Relaxed structures from a DFT study of a vacancy of Se in free-standing monolayer WSe2 (2H) under 4% biaxial tension

They can include metastable forms and reference structures, such as a clean host or a free molecule. Learned potentials proposed many of the starting structures, and made any amorphous part.

A slab (Se71W36, charge -1, net moment 1 μB), relaxed in HSE06:
107
Lattice="20.5122 0 0 -10.2561 17.7641 0 0 0 19" pbc="T T F"
Se -0.024 1.962 7.816
Se 3.384 1.991 7.905
Se 6.823 1.979 7.944
Se 13.677 1.976 7.939
Se 17.094 1.977 7.889
Se 1.707 4.895 7.906
Se 5.117 4.928 7.945
Se 15.382 4.937 7.931
Se -1.72 4.964 7.863
Se -3.421 7.902 7.932
Se 0.004 7.9 7.923
Se 3.416 7.88 7.945
Se 13.673 7.897 7.946
Se -5.127 10.856 7.942
Se -1.706 10.859 7.938
Se 1.714 10.856 7.943
Se 11.966 10.854 7.946
Se -6.833 13.811 7.932
Se -3.413 13.817 7.937
Se 0.005 13.819 7.943
Se 3.424 13.818 7.946
Se 6.842 13.818 7.94
Se 10.258 13.814 7.932
Se -8.528 16.754 7.863
Se -5.121 16.777 7.922
Se -1.706 16.78 7.942
Se 1.713 16.78 7.946
Se 5.134 16.78 7.932
Se 8.554 16.779 7.892
Se 10.252 1.976 7.951
Se 8.539 4.932 7.955
Se 11.962 4.934 7.951
Se 6.831 7.89 7.956
Se 10.251 7.893 7.954
Se 5.129 10.851 7.952
Se 8.545 10.854 7.951
W 0.07 0.031 9.436
W -1.656 3.003 9.433
W 3.397 0.005 9.51
W 17.119 0.015 9.524
W 1.602 2.895 9.488
W 15.404 2.964 9.536
W -3.405 5.917 9.533
W -0.006 5.898 9.511
W -1.707 8.879 9.546
W -8.543 14.818 9.534
W -5.129 14.806 9.546
W 8.561 14.82 9.537
W 6.83 0.001 9.551
W 10.257 0 9.562
W 13.686 0.003 9.555
W 5.094 2.956 9.55
W 8.535 2.957 9.567
W 11.97 2.959 9.564
W 3.398 5.894 9.551
W 6.824 5.913 9.569
W 10.252 5.919 9.57
W 13.68 5.921 9.558
W -5.124 8.882 9.557
W 1.707 8.875 9.552
W 5.119 8.873 9.568
W 8.543 8.88 9.57
W 11.965 8.882 9.565
W -6.835 11.846 9.557
W -3.416 11.844 9.556
W 0.002 11.843 9.557
W 3.42 11.843 9.563
W 6.839 11.848 9.564
W 10.259 11.847 9.559
W -1.708 14.805 9.557
W 1.714 14.806 9.561
W 5.137 14.811 9.555
Se 3.308 1.958 11.133
Se 17.199 2 11.108
Se 1.642 4.844 11.132
Se -1.668 4.886 11.131
Se -0.002 7.865 11.149
Se -8.564 16.838 11.133
Se -5.154 16.79 11.148
Se 8.626 16.858 11.107
Se 6.805 1.969 11.172
Se 10.255 1.973 11.179
Se 13.704 1.977 11.168
Se 5.099 4.918 11.176
Se 8.537 4.928 11.184
Se 11.973 4.932 11.179
Se 15.407 4.928 11.158
Se -3.407 7.881 11.163
Se 3.399 7.869 11.173
Se 6.828 7.889 11.184
Se 10.255 7.895 11.184
Se 13.682 7.893 11.177
Se -1.707 10.849 11.169
Se 1.708 10.848 11.173
Se -5.124 10.858 11.173
Se 5.127 10.855 11.18
Se 8.549 10.863 11.179
Se 11.968 10.863 11.177
Se -6.844 13.834 11.163
Se -3.423 13.822 11.168
Se 0.002 13.817 11.174
Se 3.428 13.823 11.175
Se 6.856 13.841 11.169
Se 10.262 13.84 11.159
Se -1.716 16.779 11.172
Se 1.72 16.782 11.175
Se 5.161 16.796 11.158

A slab (Se71W36, charge -2), relaxed in r2SCAN+rVV10:
107
Lattice="20.5869 0 0 -10.2934 17.8287 0 0 0 19" pbc="T T F"
Se -0.038 2.014 7.779
Se 3.423 1.984 7.927
Se 17.109 1.986 7.87
Se -1.74 4.954 7.891
Se 15.423 4.962 7.94
Se -3.436 7.928 7.948
Se -8.571 16.836 7.904
Se -5.122 16.824 7.936
Se 5.154 16.838 7.946
Se 6.854 1.984 7.965
Se 10.287 1.981 7.972
Se 13.712 1.982 7.954
Se 1.716 4.871 7.953
Se 5.131 4.946 7.973
Se 8.565 4.954 7.983
Se 11.998 4.958 7.971
Se 0.003 7.9 7.952
Se 3.423 7.907 7.973
Se 6.85 7.924 7.99
Se 10.283 7.931 7.987
Se 13.717 7.935 7.973
Se -5.147 10.895 7.97
Se -1.709 10.885 7.965
Se 1.721 10.882 7.973
Se 5.149 10.896 7.987
Se 8.572 10.906 7.992
Se 12.002 10.907 7.981
Se -6.865 13.869 7.967
Se -3.421 13.856 7.961
Se 0.01 13.857 7.968
Se 3.44 13.863 7.976
Se 6.88 13.89 7.975
Se 10.294 13.889 7.977
Se -1.704 16.832 7.962
Se 1.721 16.834 7.962
Se 8.664 16.911 7.981
W 18.861 2.925 9.418
W 17.149 0.067 9.536
W 0.214 0.208 9.519
W 1.616 2.776 9.523
W 15.445 2.98 9.55
W -0.013 5.887 9.539
W 17.152 5.938 9.544
W -6.861 17.809 9.533
W 5.122 2.961 9.576
W 8.566 2.964 9.591
W 12.01 2.972 9.584
W 3.409 5.915 9.577
W 6.843 5.936 9.601
W 10.288 5.943 9.598
W 13.722 5.947 9.581
W -5.138 8.912 9.585
W -1.718 8.894 9.574
W 1.71 8.892 9.587
W 5.129 8.909 9.604
W 8.567 8.917 9.607
W 12.006 8.923 9.598
W -6.859 11.891 9.591
W -3.425 11.878 9.584
W 0.005 11.875 9.586
W 3.429 11.88 9.596
W 6.859 11.908 9.604
W 10.293 11.905 9.6
W -1.709 14.85 9.581
W -8.572 14.896 9.576
W -5.137 14.856 9.573
W 1.72 14.857 9.587
W 5.159 14.872 9.586
W 8.596 14.906 9.575
W -3.427 17.823 9.573
W 0.007 17.822 9.584
W 3.441 17.825 9.573
Se -1.693 4.836 11.124
Se 1.648 4.795 11.143
Se 8.697 17.014 11.108
Se 3.357 1.928 11.181
Se 6.837 1.97 11.198
Se 10.294 1.977 11.203
Se 13.747 1.98 11.187
Se 17.226 2.009 11.154
Se 5.111 4.931 11.207
Se 8.566 4.945 11.213
Se 15.454 4.95 11.179
Se 12.013 4.95 11.206
Se -3.418 7.894 11.194
Se -0.009 7.862 11.18
Se 3.403 7.89 11.213
Se 6.846 7.92 11.221
Se 10.29 7.926 11.217
Se 13.731 7.925 11.205
Se -5.14 10.894 11.205
Se -1.71 10.874 11.198
Se 1.71 10.877 11.209
Se 5.142 10.9 11.219
Se 8.574 10.912 11.219
Se 12.01 10.911 11.215
Se -6.862 13.89 11.196
Se -3.428 13.864 11.198
Se 0.004 13.86 11.202
Se 3.441 13.875 11.205
Se 6.884 13.916 11.209
Se 10.295 13.916 11.201
Se -5.151 16.841 11.178
Se -1.713 16.834 11.196
Se 1.729 16.841 11.201
Se -8.554 16.918 11.207
Se 5.183 16.868 11.183

A slab (Se71W36, charge -1, net moment 1 μB), relaxed in HSE06:
107
Lattice="20.5122 0 0 -10.2561 17.7641 0 0 0 19" pbc="T T F"
Se 0.001 2 7.815
Se 3.451 1.967 7.861
Se 6.846 1.971 7.932
Se 10.258 1.971 7.943
Se 13.67 1.972 7.932
Se 17.066 1.97 7.864
Se -1.711 4.927 7.892
Se 1.712 4.931 7.887
Se 5.133 4.933 7.93
Se 8.551 4.934 7.946
Se 11.965 4.934 7.946
Se 15.383 4.933 7.932
Se -3.419 7.89 7.94
Se 0 7.888 7.931
Se 3.421 7.891 7.937
Se 6.84 7.897 7.949
Se -1.71 10.85 7.947
Se 1.711 10.85 7.945
Se -6.847 13.825 7.945
Se -3.419 13.811 7.944
Se 0 13.81 7.944
Se 3.421 13.811 7.941
Se 6.85 13.825 7.942
Se 10.259 13.827 7.945
Se -8.577 16.796 7.904
Se -5.124 16.769 7.924
Se -1.706 16.771 7.938
Se 1.708 16.771 7.937
Se 5.126 16.77 7.921
Se 8.579 16.797 7.902
Se 10.258 7.899 7.955
Se 13.676 7.897 7.952
Se -5.131 10.856 7.954
Se 5.134 10.857 7.95
Se 8.551 10.863 7.955
Se 11.966 10.863 7.957
W 1.721 2.891 9.431
W 18.796 2.887 9.437
W 3.403 0.016 9.511
W 6.836 -0.002 9.547
W 17.11 0.016 9.509
W 0 0.122 9.485
W 5.119 2.949 9.533
W 15.396 2.949 9.535
W 0.001 5.892 9.523
W 3.412 5.902 9.534
W 17.103 5.9 9.537
W 8.561 14.834 9.548
W 3.423 17.762 9.545
W 8.546 2.956 9.557
W 11.969 2.956 9.558
W 6.836 5.916 9.557
W 10.258 5.92 9.565
W 13.679 5.916 9.559
W -5.122 8.877 9.566
W -1.706 8.87 9.555
W 1.708 8.87 9.553
W 5.125 8.878 9.562
W 8.548 8.886 9.569
W 11.967 8.885 9.571
W -3.417 11.84 9.564
W 0.001 11.836 9.561
W 3.42 11.84 9.561
W -6.839 11.854 9.569
W 6.842 11.854 9.566
W 10.257 11.857 9.569
W -8.558 14.834 9.551
W -5.132 14.808 9.554
W -1.709 14.8 9.558
W 1.712 14.8 9.556
W 5.134 14.808 9.55
W 0.001 17.759 9.556
Se 3.357 1.96 11.13
Se 17.158 1.957 11.133
Se -1.676 4.826 11.109
Se 1.681 4.828 11.105
Se -5.153 16.794 11.149
Se 5.154 16.792 11.147
Se -8.59 16.88 11.132
Se 8.591 16.88 11.13
Se 6.82 1.97 11.162
Se 10.257 1.968 11.173
Se 13.695 1.968 11.163
Se 5.112 4.917 11.156
Se 8.543 4.928 11.176
Se 11.972 4.928 11.177
Se 15.403 4.917 11.159
Se -3.405 7.866 11.17
Se 0.002 7.856 11.158
Se 3.409 7.867 11.166
Se 6.833 7.889 11.178
Se 10.257 7.895 11.184
Se 13.682 7.888 11.18
Se -1.706 10.843 11.176
Se 1.71 10.843 11.174
Se -5.126 10.856 11.181
Se 5.129 10.856 11.178
Se 8.547 10.866 11.183
Se 11.966 10.866 11.185
Se -6.849 13.846 11.174
Se -3.423 13.82 11.174
Se 0.002 13.813 11.174
Se 3.426 13.82 11.171
Se 6.851 13.846 11.17
Se 10.257 13.849 11.175
Se -1.714 16.777 11.169
Se 1.718 16.776 11.168

A slab (Se71W36, charge -2), relaxed in HSE06:
107
Lattice="20.5122 0 0 -10.2561 17.7641 0 0 0 19" pbc="T T F"
Se -0.045 1.991 7.785
Se 3.426 1.965 7.904
Se 13.663 1.977 7.949
Se 17.06 1.989 7.88
Se 15.359 4.95 7.939
Se -1.744 4.989 7.863
Se -0.001 7.894 7.941
Se -8.539 16.772 7.91
Se -5.095 16.758 7.929
Se 5.145 16.785 7.949
Se 6.833 1.975 7.966
Se 10.252 1.975 7.97
Se 1.683 4.823 7.98
Se 5.104 4.92 7.978
Se 8.529 4.934 7.983
Se 11.946 4.939 7.973
Se -3.431 7.912 7.951
Se 3.405 7.864 7.977
Se 6.821 7.891 7.994
Se 10.24 7.902 7.987
Se 13.659 7.908 7.971
Se 1.717 10.849 7.975
Se -5.133 10.862 7.969
Se -1.704 10.857 7.96
Se 5.129 10.852 7.988
Se 8.54 10.866 7.992
Se 11.955 10.868 7.982
Se -6.842 13.82 7.963
Se -3.405 13.809 7.959
Se 0.014 13.813 7.966
Se 3.433 13.818 7.975
Se 6.852 13.835 7.976
Se 10.255 13.834 7.974
Se -1.692 16.773 7.959
Se 1.72 16.776 7.964
Se 8.622 16.829 7.96
W -1.701 3.002 9.39
W 17.115 0.05 9.534
W 0.17 0.168 9.511
W 1.647 2.676 9.517
W 15.384 2.969 9.539
W -0.064 5.902 9.53
W 17.086 5.921 9.541
W -6.813 17.755 9.523
W 13.689 0.007 9.57
W 5.101 2.936 9.574
W 8.54 2.954 9.589
W 11.966 2.958 9.582
W 3.385 5.877 9.576
W 6.815 5.907 9.6
W 10.242 5.921 9.596
W 13.664 5.928 9.576
W -5.132 8.887 9.58
W -1.706 8.879 9.567
W 1.698 8.863 9.582
W 5.105 8.871 9.602
W 8.534 8.887 9.605
W 11.957 8.891 9.595
W -3.412 11.841 9.579
W 0.003 11.84 9.582
W 3.421 11.845 9.594
W -6.837 11.855 9.588
W 6.834 11.861 9.602
W 10.254 11.864 9.599
W -8.543 14.83 9.573
W -5.117 14.801 9.567
W -1.698 14.8 9.576
W 1.719 14.805 9.583
W 5.143 14.823 9.583
W 8.567 14.842 9.575
W -3.41 17.754 9.568
W 0.009 17.762 9.58
Se 17.199 2.023 11.113
Se 1.608 4.746 11.103
Se -1.703 4.855 11.136
Se 8.659 16.93 11.12
Se 3.362 1.898 11.199
Se 6.816 1.958 11.191
Se 10.259 1.969 11.199
Se 13.703 1.979 11.184
Se 5.082 4.904 11.2
Se 8.531 4.924 11.21
Se 11.965 4.932 11.199
Se 15.391 4.93 11.167
Se 3.383 7.85 11.204
Se -3.411 7.879 11.179
Se -0.015 7.852 11.176
Se 6.817 7.887 11.214
Se 10.248 7.898 11.213
Se 13.675 7.897 11.199
Se -1.706 10.844 11.192
Se 1.705 10.842 11.198
Se -5.124 10.86 11.197
Se 5.121 10.857 11.213
Se 8.542 10.873 11.215
Se 11.966 10.872 11.208
Se -6.836 13.843 11.191
Se -3.412 13.817 11.188
Se 0.008 13.815 11.196
Se 3.432 13.83 11.201
Se 6.856 13.862 11.205
Se 10.259 13.861 11.201
Se -5.127 16.776 11.169
Se -1.704 16.774 11.19
Se 1.729 16.784 11.192
Se 5.173 16.817 11.175
Se -8.518 16.863 11.185

A slab (Se71W36, charge -2, net moment 2 μB), relaxed in HSE06:
107
Lattice="20.5122 0 0 -10.2561 17.7641 0 0 0 19" pbc="T T F"
Se -0.001 1.975 7.822
Se 3.44 1.961 7.872
Se 6.841 1.971 7.934
Se 10.256 1.972 7.946
Se 13.672 1.971 7.934
Se 17.072 1.961 7.872
Se 5.126 4.933 7.931
Se 8.546 4.933 7.947
Se 11.966 4.933 7.947
Se 15.386 4.933 7.931
Se -1.709 4.957 7.873
Se 1.708 4.955 7.875
Se -3.418 7.899 7.934
Se 0 7.911 7.922
Se 3.418 7.898 7.934
Se 6.836 7.895 7.947
Se 13.677 7.896 7.947
Se -5.127 10.856 7.946
Se -1.709 10.861 7.94
Se 1.709 10.861 7.94
Se 5.127 10.856 7.946
Se 8.545 10.857 7.947
Se 11.967 10.857 7.947
Se -6.834 13.815 7.934
Se -3.413 13.813 7.94
Se 0 13.816 7.942
Se 3.414 13.813 7.94
Se 6.834 13.815 7.934
Se 10.256 13.819 7.931
Se -8.526 16.767 7.874
Se -5.112 16.768 7.92
Se -1.704 16.773 7.94
Se 1.704 16.774 7.94
Se 5.113 16.768 7.921
Se 8.527 16.767 7.874
Se 10.256 7.895 7.951
W 0.002 0.016 9.424
W 1.7 2.948 9.424
W -1.701 2.953 9.423
W 3.42 0.001 9.511
W 17.094 0.001 9.511
W 5.112 2.951 9.532
W 15.399 2.95 9.531
W -3.403 5.913 9.531
W -0.002 5.919 9.512
W 3.403 5.912 9.531
W -1.706 8.885 9.548
W 1.706 8.884 9.548
W -8.546 14.822 9.531
W -5.123 14.805 9.547
W 5.124 14.804 9.548
W 8.547 14.821 9.531
W -3.417 17.759 9.547
W 3.418 17.759 9.547
W 8.543 2.956 9.559
W 11.97 2.956 9.559
W 6.831 5.917 9.555
W 10.256 5.919 9.563
W 13.681 5.918 9.555
W -5.122 8.88 9.559
W 5.122 8.88 9.559
W 8.545 8.883 9.563
W 11.967 8.883 9.563
W -6.836 11.848 9.559
W -3.415 11.844 9.559
W 0 11.844 9.557
W 3.416 11.844 9.559
W 6.836 11.848 9.559
W 10.256 11.851 9.555
W -1.707 14.802 9.557
W 1.708 14.802 9.557
W 0 17.76 9.559
Se 3.332 1.971 11.113
Se 17.181 1.972 11.112
Se -1.665 4.858 11.112
Se 1.664 4.856 11.11
Se 0 7.875 11.15
Se -5.144 16.786 11.149
Se 5.145 16.787 11.149
Se -8.589 16.855 11.111
Se 8.591 16.855 11.11
Se 6.813 1.97 11.161
Se 10.256 1.971 11.173
Se 13.699 1.97 11.162
Se 5.102 4.919 11.152
Se 8.539 4.93 11.174
Se 11.974 4.93 11.174
Se 15.41 4.919 11.152
Se -3.403 7.875 11.162
Se 3.403 7.875 11.162
Se 6.83 7.89 11.173
Se 10.256 7.895 11.178
Se 13.683 7.89 11.174
Se -5.126 10.857 11.173
Se -1.707 10.851 11.171
Se 1.708 10.851 11.171
Se 5.126 10.857 11.173
Se 8.547 10.865 11.174
Se 11.965 10.865 11.174
Se -6.847 13.84 11.162
Se -3.421 13.82 11.171
Se 0 13.816 11.174
Se 3.422 13.82 11.171
Se 6.847 13.84 11.162
Se 10.256 13.847 11.152
Se -1.714 16.777 11.171
Se 1.714 16.777 11.171

A slab (Se71W36), relaxed in rev-vdW-DF2:
107
Lattice="20.6193 0 0 -10.3097 17.8569 0 0 0 19" pbc="T T F"
Se 0.001 1.983 7.776
Se 3.407 2.009 7.897
Se 6.863 1.991 7.939
Se 10.31 1.988 7.947
Se 13.757 1.991 7.939
Se 17.213 2.01 7.896
Se -1.728 4.921 7.896
Se 1.724 4.918 7.898
Se 5.152 4.957 7.937
Se 15.466 4.959 7.937
Se -3.438 7.924 7.939
Se 0 7.922 7.924
Se 3.437 7.921 7.939
Se -5.159 10.91 7.947
Se -1.72 10.907 7.939
Se 1.721 10.906 7.939
Se 5.159 10.909 7.947
Se -6.885 13.894 7.939
Se -3.442 13.889 7.939
Se 0.001 13.888 7.939
Se 3.443 13.889 7.939
Se 6.885 13.895 7.939
Se 10.31 13.891 7.937
Se -8.628 16.878 7.897
Se -5.166 16.87 7.924
Se -1.721 16.869 7.939
Se 1.722 16.869 7.939
Se 5.166 16.871 7.924
Se 8.63 16.879 7.898
Se 8.59 4.96 7.951
Se 12.029 4.961 7.951
Se 6.872 7.934 7.951
Se 10.309 7.936 7.954
Se 13.745 7.935 7.951
Se 8.592 10.913 7.951
Se 12.026 10.913 7.951
W 3.394 0.024 9.529
W 17.226 0.025 9.528
W 0.001 0.123 9.494
W -1.612 2.915 9.492
W 1.612 2.912 9.494
W -0.001 5.901 9.528
W 6.859 0.005 9.568
W 10.31 0.001 9.575
W 13.762 0.006 9.567
W 5.125 2.975 9.564
W 8.583 2.974 9.581
W 12.037 2.974 9.581
W 15.495 2.976 9.563
W -3.423 5.926 9.563
W 3.421 5.924 9.564
W 6.865 5.947 9.582
W 13.753 5.948 9.583
W 10.309 5.951 9.588
W -5.15 8.922 9.581
W -1.716 8.912 9.567
W 1.716 8.911 9.567
W 5.148 8.921 9.581
W 8.59 8.929 9.588
W 12.028 8.929 9.588
W -6.876 11.912 9.581
W -3.438 11.903 9.575
W 0 11.899 9.571
W 3.438 11.903 9.575
W 6.876 11.913 9.581
W 10.309 11.914 9.583
W -8.606 14.907 9.564
W -5.167 14.89 9.568
W -1.721 14.882 9.572
W 1.723 14.882 9.572
W 5.168 14.891 9.567
W 8.608 14.907 9.564
Se 3.33 1.984 11.163
Se 6.844 1.983 11.206
Se 10.31 1.982 11.213
Se 13.777 1.983 11.205
Se 17.29 1.985 11.162
Se -1.667 4.867 11.162
Se 1.664 4.865 11.162
Se 5.133 4.947 11.209
Se 15.485 4.948 11.208
Se 8.584 4.955 11.219
Se 12.034 4.955 11.219
Se -3.421 7.911 11.205
Se 0 7.887 11.184
Se 3.42 7.909 11.205
Se 6.865 7.932 11.219
Se 10.309 7.936 11.224
Se 13.753 7.933 11.219
Se -5.153 10.913 11.213
Se -1.716 10.9 11.204
Se 1.716 10.9 11.204
Se 5.153 10.912 11.213
Se 8.59 10.92 11.219
Se 12.028 10.92 11.219
Se -6.887 13.914 11.206
Se -3.445 13.895 11.204
Se 0.001 13.888 11.205
Se 3.446 13.896 11.204
Se 6.887 13.915 11.205
Se 10.31 13.913 11.209
Se -5.196 16.888 11.185
Se -1.729 16.868 11.204
Se 1.73 16.868 11.204
Se 5.197 16.889 11.184
Se -8.645 16.956 11.163
Se 8.646 16.958 11.162

A slab (Se71W36, charge -1, net moment 1 μB), relaxed in rev-vdW-DF2:
107
Lattice="20.6193 0 0 -10.3097 17.8569 0 0 0 19" pbc="T T F"
Se -0.025 1.999 7.78
Se 3.423 1.994 7.888
Se 6.865 1.987 7.935
Se 10.306 1.985 7.942
Se 13.742 1.986 7.929
Se 17.163 1.989 7.864
Se 1.712 4.897 7.922
Se -1.732 4.976 7.865
Se 5.143 4.953 7.942
Se 12.02 4.962 7.944
Se 15.456 4.966 7.922
Se -3.44 7.94 7.93
Se 0.004 7.926 7.926
Se 3.431 7.916 7.947
Se 13.741 7.943 7.944
Se -5.157 10.915 7.943
Se -1.714 10.909 7.938
Se 1.724 10.906 7.946
Se 12.024 10.92 7.95
Se -6.879 13.894 7.935
Se -3.432 13.884 7.934
Se 0.007 13.884 7.94
Se 3.445 13.887 7.946
Se 6.888 13.904 7.946
Se 10.31 13.901 7.941
Se -8.605 16.87 7.886
Se -5.145 16.859 7.911
Se -1.712 16.863 7.934
Se 1.723 16.863 7.938
Se 5.166 16.867 7.925
Se 8.644 16.902 7.919
Se 8.582 4.96 7.95
Se 6.865 7.934 7.958
Se 10.302 7.941 7.954
Se 5.158 10.911 7.956
Se 8.589 10.92 7.957
W -1.698 2.967 9.43
W 3.424 0.007 9.52
W 17.209 0.034 9.531
W 0.094 0.141 9.499
W 1.64 2.826 9.503
W 15.478 2.977 9.544
W -3.43 5.94 9.545
W -0.016 5.913 9.532
W 13.758 0.003 9.564
W 5.127 2.963 9.562
W 8.582 2.971 9.578
W 12.03 2.974 9.574
W 3.415 5.917 9.567
W 6.859 5.942 9.584
W 10.303 5.952 9.584
W 13.746 5.953 9.57
W -5.152 8.928 9.574
W -1.715 8.917 9.565
W 1.712 8.913 9.574
W 5.142 8.92 9.588
W 8.586 8.932 9.59
W 12.025 8.934 9.584
W -6.873 11.915 9.578
W -3.434 11.903 9.572
W 0.002 11.9 9.575
W 3.437 11.904 9.583
W 6.875 11.92 9.588
W 10.311 11.921 9.584
W -8.594 14.91 9.561
W -5.155 14.886 9.561
W -1.715 14.879 9.569
W 1.723 14.881 9.575
W 5.166 14.894 9.573
W 8.612 14.917 9.565
W -3.44 17.855 9.561
W 0.003 17.855 9.572
Se 17.273 2.005 11.146
Se 1.654 4.824 11.149
Se -1.691 4.873 11.148
Se 8.679 16.989 11.147
Se 3.353 1.946 11.181
Se 6.847 1.975 11.201
Se 10.309 1.98 11.208
Se 13.771 1.986 11.196
Se 5.126 4.937 11.208
Se 8.582 4.952 11.216
Se 12.032 4.957 11.21
Se 15.48 4.951 11.188
Se -3.426 7.914 11.197
Se -0.005 7.89 11.188
Se 3.414 7.902 11.211
Se 6.862 7.929 11.22
Se 10.307 7.938 11.22
Se 13.75 7.935 11.21
Se -5.152 10.915 11.209
Se -1.716 10.9 11.204
Se 1.716 10.901 11.21
Se 5.154 10.914 11.219
Se 8.592 10.926 11.22
Se 12.03 10.925 11.216
Se -6.879 13.915 11.201
Se -3.439 13.893 11.201
Se 0.002 13.888 11.207
Se 3.446 13.898 11.21
Se 6.892 13.926 11.21
Se 10.315 13.925 11.207
Se -5.175 16.877 11.18
Se -1.723 16.865 11.201
Se 1.73 16.869 11.204
Se 5.193 16.893 11.187
Se -8.601 16.955 11.181

A slab (Se71W36, charge -2, net moment 2 μB), relaxed in r2SCAN+rVV10:
107
Lattice="20.5869 0 0 -10.2934 17.8287 0 0 0 19" pbc="T T F"
Se -0.024 2.008 7.799
Se 3.439 1.982 7.883
Se 6.859 1.984 7.945
Se 13.717 1.98 7.94
Se 17.123 1.976 7.867
Se 1.713 4.908 7.916
Se -1.724 4.967 7.879
Se 15.433 4.956 7.933
Se -3.433 7.925 7.944
Se 0.004 7.914 7.938
Se -3.428 13.861 7.949
Se -5.137 16.831 7.925
Se -1.71 16.834 7.946
Se 1.719 16.835 7.949
Se 5.153 16.835 7.935
Se -8.596 16.852 7.9
Se 8.623 16.871 7.923
Se 10.29 1.981 7.953
Se 5.141 4.948 7.95
Se 8.572 4.954 7.962
Se 12.003 4.955 7.956
Se 3.428 7.907 7.957
Se 6.858 7.925 7.969
Se 10.288 7.929 7.967
Se 13.72 7.929 7.959
Se -5.151 10.899 7.958
Se -1.713 10.89 7.953
Se 1.721 10.888 7.959
Se 5.152 10.894 7.969
Se 8.577 10.903 7.971
Se 12.004 10.904 7.966
Se -6.873 13.875 7.951
Se 0.005 13.861 7.953
Se 3.438 13.862 7.957
Se 6.878 13.881 7.959
Se 10.294 13.882 7.958
W 18.861 2.943 9.425
W 3.419 0.012 9.514
W 17.178 0.028 9.523
W 0.066 0.143 9.488
W 1.676 2.839 9.467
W 15.452 2.968 9.538
W -0.009 5.906 9.528
W 17.162 5.927 9.539
W 13.735 0.001 9.558
W 5.121 2.958 9.552
W 8.571 2.968 9.571
W 12.01 2.969 9.568
W 3.413 5.908 9.556
W 6.851 5.936 9.577
W 10.29 5.943 9.579
W 13.728 5.94 9.565
W -5.143 8.913 9.571
W -1.71 8.9 9.562
W 1.71 8.898 9.569
W 5.138 8.906 9.583
W 8.574 8.918 9.587
W 12.007 8.919 9.581
W -6.865 11.898 9.576
W -3.429 11.883 9.57
W 0.003 11.88 9.571
W 3.432 11.884 9.579
W 6.866 11.9 9.584
W 10.293 11.903 9.582
W -8.585 14.896 9.559
W -5.148 14.862 9.557
W -1.714 14.855 9.565
W 1.72 14.856 9.569
W 5.155 14.868 9.567
W 8.596 14.899 9.561
W -3.435 17.827 9.555
W 0.002 17.826 9.567
Se 17.228 1.988 11.131
Se 1.662 4.814 11.118
Se -1.689 4.859 11.119
Se 8.656 16.964 11.128
Se 3.356 1.95 11.153
Se 6.838 1.974 11.176
Se 10.293 1.977 11.185
Se 13.747 1.981 11.172
Se 5.12 4.93 11.18
Se 8.569 4.946 11.192
Se 12.015 4.948 11.187
Se 15.458 4.94 11.165
Se -3.42 7.898 11.175
Se -0.003 7.877 11.168
Se 3.411 7.888 11.186
Se 6.853 7.917 11.199
Se 10.292 7.925 11.199
Se 13.731 7.919 11.188
Se -5.145 10.898 11.188
Se -1.713 10.881 11.183
Se 1.714 10.881 11.189
Se 5.146 10.896 11.197
Se 8.578 10.908 11.201
Se 12.01 10.908 11.196
Se -6.871 13.897 11.18
Se -3.434 13.87 11.18
Se 0.001 13.865 11.185
Se 3.439 13.873 11.188
Se 6.881 13.904 11.188
Se 10.297 13.908 11.186
Se -1.72 16.838 11.178
Se 1.727 16.841 11.181
Se -8.6 16.94 11.151
Se -5.169 16.852 11.156
Se 5.181 16.862 11.163
